Relaxed surfaces of MnCo4Al5 (P4/m)

Miller indices refer to the conventional cell with roughly a = 6.5 Å, c = 2.8 Å. A slab's termination, or an adsorbate's site, needn't be the most stable one. Unless it was free, the lattice is the bulk crystal's, which may come from another functional.

A (130) slab (30 Al, 24 Co and 6 Mn atoms, net moment 12.8 μB), relaxed in r2SCAN:
60
Lattice="2.9005 0 0 0 20.2499 0 0 0 24.6443" pbc="T T F"
Mn 0 12.188 6.924
Al 1.45 18.336 6.874
Co 0 4.029 7.237
Al 1.45 9.957 7.187
Al 1.45 14.418 7.208
Al 1.45 6.046 7.307
Co 0 7.995 7.303
Al 1.45 1.995 7.378
Co 0 16.421 7.428
Co 0 20.222 7.502
Al 1.45 4.083 9.178
Co 0 10.143 9.199
Al 1.45 12.153 9.224
Co 0 14.145 9.236
Mn 0 18.27 9.171
Al 1.45 8.09 9.266
Al 1.45 16.11 9.338
Al 1.45 0.16 9.423
Co 0 6.057 9.388
Co 0 2.117 9.456
Al 1.45 10.162 11.132
Co 0 12.156 11.238
Al 1.45 14.178 11.245
Al 1.45 6.208 11.321
Co 0 8.182 11.325
Co 0 16.219 11.29
Al 1.45 1.933 11.441
Mn 0 4.064 11.355
Al 1.45 18.227 11.378
Co 0 20.219 11.392
Al 1.45 12.242 13.203
Co 0 5.993 13.319
Al 1.45 7.967 13.323
Mn 0 10.111 13.289
Co 0 14.206 13.253
Al 1.45 16.197 13.267
Co 0 2.018 13.407
Co 0 18.206 13.354
Al 1.45 20.247 13.399
Al 1.45 4.013 13.512
Co 0 12.058 15.188
Al 1.45 14.015 15.221
Co 0 8.118 15.256
Al 1.45 18.315 15.306
Co 0 0.03 15.408
Al 1.45 2.022 15.42
Co 0 4.032 15.446
Al 1.45 6.085 15.378
Al 1.45 10.092 15.467
Mn 0 16.155 15.474
Co 0 14.203 17.142
Co 0 18.004 17.217
Co 0 6.18 17.342
Al 1.45 8.129 17.337
Al 1.45 12.18 17.266
Co 0 10.146 17.407
Al 1.45 20.007 17.436
Al 1.45 4.218 17.457
Mn 0 1.987 17.72
Al 1.45 16.088 17.771

A (211) slab (30 Al, 24 Co and 6 Mn atoms, net moment 11 μB), relaxed in r2SCAN:
60
Lattice="7.0299 0 0 -2.3935 8.3024 0 0 0 24.5966" pbc="T T F"
Mn 4.625 3.363 7.018
Al 2.11 4.163 7.046
Al 4.673 6.025 7.024
Co 0.019 0.095 7.228
Al 4.656 0.743 7.219
Al 0.068 2.506 7.229
Co -0.168 4.986 7.23
Al -0.058 7.521 7.241
Co 2.385 1.717 7.27
Co 2.306 6.591 7.369
Al 1.153 0.891 9.244
Co 5.836 1.763 9.229
Mn 3.421 5.055 9.174
Al 0.94 5.838 9.199
Al 3.489 7.661 9.19
Co 3.492 0 9.327
Al 3.463 2.455 9.271
Co 1.176 3.382 9.288
Al -1.159 4.182 9.272
Co -1.329 6.664 9.258
Al 4.667 1.012 11.233
Co 4.614 3.446 11.237
Al -0.212 7.539 11.236
Co 6.927 0.066 11.266
Co 2.29 1.686 11.319
Al -0.061 2.572 11.281
Al 2.24 4.141 11.332
Co -0.042 5.059 11.306
Al 4.678 5.885 11.33
Mn 2.238 6.73 11.26
Mn 3.444 0.103 13.337
Al 1.004 0.948 13.267
Co 5.724 1.773 13.291
Al 3.443 2.692 13.265
Al 5.744 4.261 13.315
Co 3.392 5.146 13.278
Co -1.245 6.766 13.331
Co 1.068 3.386 13.36
Al 1.016 5.82 13.364
Al 3.501 7.596 13.361
Co -0.019 0.169 15.338
Al -0.188 2.651 15.324
Co 4.506 3.451 15.309
Al 2.219 4.378 15.326
Co 2.19 6.833 15.269
Al 4.742 0.994 15.398
Mn 2.261 1.777 15.423
Co -0.154 5.069 15.367
Al 4.53 5.942 15.353
Al -0.2 7.474 15.407
Co 3.377 0.242 17.228
Co 3.298 5.116 17.327
Co 5.85 1.846 17.367
Al 5.614 4.327 17.367
Al 1.027 6.089 17.377
Co -1.366 6.737 17.368
Al 3.347 7.614 17.355
Al 1.01 0.808 17.573
Al 3.572 2.67 17.551
Mn 1.057 3.469 17.578

A (100) slab (20 Al, 16 Co and 4 Mn atoms, net moment 8.7 μB), relaxed in r2SCAN:
40
Lattice="2.9005 0 0 0 12.8072 0 0 0 27.0872" pbc="T T F"
Mn 0 0.333 7.015
Al 1.45 10.932 7.83
Al 1.45 4.261 7.851
Co 0 2.446 8.463
Co 0 9.054 8.469
Al 1.45 7.135 9.001
Al 1.45 0.64 9.225
Co 0 5.16 9.533
Co 0 11.552 9.766
Al 1.45 3.201 10.342
Al 1.45 9.631 10.344
Co 0 7.695 11.001
Co 0 1.301 11.087
Al 1.45 5.752 11.4
Al 1.45 12.156 11.592
Co 0 3.936 12.24
Co 0 10.314 12.301
Al 1.45 8.434 12.842
Al 1.45 2.05 12.879
Mn 0 6.378 13.468
Mn 0 0.025 13.619
Al 1.45 4.354 14.208
Al 1.45 10.777 14.245
Co 0 2.468 14.847
Co 0 8.897 14.786
Al 1.45 7.055 15.496
Al 1.45 0.652 15.687
Co 0 5.103 16
Co 0 11.515 16.086
Al 1.45 3.203 16.745
Al 1.45 9.579 16.743
Co 0 7.659 17.321
Co 0 1.243 17.554
Al 1.45 5.763 17.863
Al 1.45 12.076 18.086
Co 0 3.958 18.624
Co 0 10.156 18.618
Al 1.45 2.143 19.236
Al 1.45 8.279 19.257
Mn 0 6.07 20.072

A (120) slab (40 Al, 32 Co and 8 Mn atoms, net moment 22.4 μB), relaxed in r2SCAN:
80
Lattice="2.9005 0 0 0 28.6377 0 0 0 25.7351" pbc="T T F"
Mn 0 28.478 7.067
Al 1.45 2.096 7.484
Al 1.45 16.606 7.533
Al 1.45 6.064 7.592
Al 1.45 20.48 7.628
Co 0 4.083 7.922
Co 0 18.502 7.931
Co 0 7.901 8.4
Al 1.45 9.95 8.546
Co 0 22.283 8.492
Co 0 11.986 8.724
Al 1.45 24.309 8.654
Co 0 26.369 8.785
Al 1.45 13.998 9.063
Al 1.45 28.335 9.282
Co 0 15.971 9.368
Co 0 1.646 9.491
Al 1.45 3.573 9.791
Mn 0 5.737 9.848
Al 1.45 17.939 9.804
Mn 0 20.105 9.878
Al 1.45 7.845 10.322
Al 1.45 22.195 10.415
Co 0 9.793 10.62
Al 1.45 11.78 10.648
Co 0 24.134 10.719
Al 1.45 26.098 10.744
Co 0 13.736 11.105
Co 0 28.034 11.247
Al 1.45 15.737 11.386
Al 1.45 1.42 11.484
Co 0 3.433 11.747
Co 0 17.759 11.725
Al 1.45 5.416 12.03
Al 1.45 19.751 12.06
Co 0 7.394 12.254
Co 0 21.725 12.34
Al 1.45 9.334 12.542
Al 1.45 23.658 12.668
Mn 0 11.455 12.813
Mn 0 25.774 12.922
Al 1.45 13.571 13.067
Al 1.45 27.895 13.193
Co 0 15.504 13.395
Co 0 1.197 13.481
Al 1.45 3.176 13.705
Al 1.45 17.478 13.675
Co 0 5.159 13.988
Co 0 19.47 14.01
Al 1.45 7.172 14.251
Al 1.45 21.492 14.349
Co 0 9.195 14.488
Co 0 23.493 14.63
Al 1.45 11.131 14.991
Co 0 13.095 15.016
Al 1.45 25.449 15.087
Co 0 27.436 15.115
Al 1.45 15.034 15.32
Al 1.45 0.746 15.413
Mn 0 2.855 15.887
Al 1.45 5.018 15.944
Mn 0 17.124 15.857
Al 1.45 19.289 15.931
Co 0 6.946 16.244
Co 0 21.258 16.367
Al 1.45 8.894 16.453
Al 1.45 23.231 16.672
Co 0 10.86 16.951
Co 0 25.243 17.012
Al 1.45 12.92 17.081
Co 0 14.946 17.243
Al 1.45 27.279 17.189
Co 0 0.69 17.335
Co 0 4.508 17.813
Co 0 18.727 17.804
Al 1.45 2.528 18.144
Al 1.45 16.749 18.107
Al 1.45 20.623 18.202
Al 1.45 6.495 18.251
Mn 0 8.751 18.668
